Relaxed surfaces of TeCd3Se2 (I-4m2)

Miller indices refer to the conventional cell with roughly a = 4.4 Å, c = 18.7 Å. A slab's termination, or an adsorbate's site, needn't be the most stable one. Unless it was free, the lattice is the bulk crystal's, which may come from another functional.

A (116) slab (15 Cd, 10 Se and 5 Te atoms), relaxed in r2SCAN+rVV10:
30
Lattice="6.256 0 0 0 13.2182 0 0 0 23.4149" pbc="T T F"
Te 3.186 2.205 6.906
Se 3.181 10.765 7.113
Se 3.119 6.507 7.299
Cd 2.077 13.026 7.694
Cd 1.79 4.368 7.898
Cd 1.891 8.687 7.936
Cd 4.604 10.783 9.328
Cd 4.48 2.206 9.393
Te 6.141 13.135 9.389
Cd 4.525 6.475 9.512
Se 6.096 4.324 9.604
Se 6.128 8.614 9.565
Se 3.036 2.134 11.662
Cd 1.458 4.283 11.707
Cd 1.446 8.582 11.712
Te 3.065 10.892 11.707
Cd 1.446 13.201 11.703
Se 3.036 6.432 11.753
Se 6.096 4.241 13.811
Se 6.128 13.17 13.85
Cd 4.525 2.09 13.903
Cd 4.48 6.359 14.022
Te 6.141 8.648 14.025
Cd 4.604 11 14.087
Cd 1.79 4.197 15.517
Cd 1.891 13.096 15.479
Cd 2.077 8.758 15.721
Se 3.119 2.059 16.116
Se 3.181 11.018 16.302
Te 3.186 6.36 16.508

A (100) slab (15 Cd, 10 Se and 5 Te atoms), relaxed in r2SCAN+rVV10:
30
Lattice="4.4237 0 0 0 18.6184 0 0 0 23.2274" pbc="T T F"
Te 0 18.601 6.844
Se 0 6.022 7.041
Se 0 12.494 7.097
Cd 2.212 7.234 7.638
Cd 2.212 1.321 7.776
Cd 2.212 13.656 7.77
Cd 0 17.13 9.219
Cd 0 4.781 9.358
Te 2.212 9.405 9.359
Cd 0 11.145 9.355
Se 2.212 15.64 9.443
Se 2.212 3.293 9.458
Te 0 0.05 11.614
Cd 2.212 1.768 11.614
Se 0 6.22 11.614
Cd 2.212 7.731 11.614
Se 0 12.599 11.614
Cd 2.212 14.121 11.614
Se 2.212 3.293 13.769
Se 2.212 15.64 13.785
Cd 0 4.781 13.87
Te 2.212 9.405 13.868
Cd 0 11.145 13.872
Cd 0 17.13 14.008
Cd 2.212 1.321 15.451
Cd 2.212 13.656 15.457
Cd 2.212 7.234 15.589
Se 0 12.494 16.13
Se 0 6.022 16.186
Te 0 18.601 16.384

A (001) slab (12 Cd, 8 Se and 4 Te atoms), relaxed in r2SCAN+rVV10 with the first 14 atoms held:
24
Lattice="6.256 0 0 0 6.256 0 0 0 32.9984" pbc="T T F"
Se 0 0 11.604
Se 3.128 3.128 11.604
Cd 1.564 1.564 13.082
Cd 4.692 4.692 13.082
Te 3.128 0 14.791
Te 0 3.128 14.791
Cd 4.692 1.564 16.499
Cd 1.564 4.692 16.499
Se 0 0 17.977
Se 3.128 3.128 17.977
Cd 1.564 1.564 19.445
Cd 4.692 4.692 19.445
Se 3.128 0 20.913
Se 0 3.128 20.913
Cd 1.564 1.564 8.519
Se 6.085 3.299 8.597
Se 3.299 6.085 8.597
Cd 4.692 1.564 10.108
Cd 1.564 4.692 10.108
Cd 4.692 1.564 22.41
Cd 1.564 4.692 22.41
Te 0.285 0.285 24.158
Te 2.843 2.843 24.158
Cd 4.692 4.692 24.272

A (110) slab (30 Cd, 20 Se and 10 Te atoms), relaxed in r2SCAN+rVV10:
60
Lattice="6.256 0 0 0 18.6184 0 0 0 30.0201" pbc="T T F"
Te 6.019 0.176 8.47
Te 3.365 9.133 8.47
Cd 1.454 10.945 8.541
Cd 1.674 16.982 8.541
Cd 1.564 4.655 8.668
Se 3.321 2.951 8.778
Se 6.063 6.359 8.778
Se 6.04 12.736 8.797
Se 3.344 15.192 8.797
Cd 1.488 1.599 10.239
Cd 1.64 7.71 10.239
Cd 4.692 4.655 10.343
Cd 4.608 11.001 10.262
Cd 4.776 16.926 10.262
Cd 1.564 13.964 10.39
Te 0.022 9.356 11.841
Te 3.106 18.572 11.841
Se 0.03 3.157 11.863
Se 3.098 6.153 11.863
Se 3.105 12.442 11.93
Se 0.023 15.485 11.93
Cd 4.671 1.698 13.388
Cd 1.564 4.655 13.428
Cd 4.713 7.611 13.388
Cd 4.692 13.964 13.42
Cd 1.533 11.01 13.518
Cd 1.595 16.917 13.518
Te 6.212 0 15.01
Se 3.155 3.202 14.976
Se 6.229 6.107 14.976
Te 3.172 9.309 15.01
Se 6.229 12.512 15.044
Se 3.155 15.416 15.044
Cd 1.595 1.701 16.502
Cd 1.533 7.608 16.502
Cd 4.692 4.655 16.6
Cd 4.713 11.008 16.632
Cd 1.564 13.964 16.592
Cd 4.671 16.92 16.632
Se 0.023 3.133 18.09
Se 3.105 6.176 18.09
Te 3.106 0.047 18.179
Te 0.022 9.262 18.179
Se 3.098 12.466 18.157
Se 0.03 15.462 18.157
Cd 1.564 4.655 19.63
Cd 4.692 13.964 19.677
Cd 4.776 1.692 19.758
Cd 4.608 7.617 19.758
Cd 1.64 10.908 19.781
Cd 1.488 17.019 19.781
Se 3.344 3.427 21.223
Se 6.04 5.882 21.223
Se 6.063 12.26 21.243
Se 3.321 15.668 21.243
Cd 1.564 13.964 21.352
Cd 1.674 1.636 21.479
Cd 1.454 7.673 21.479
Te 3.365 9.485 21.55
Te 6.019 18.442 21.55
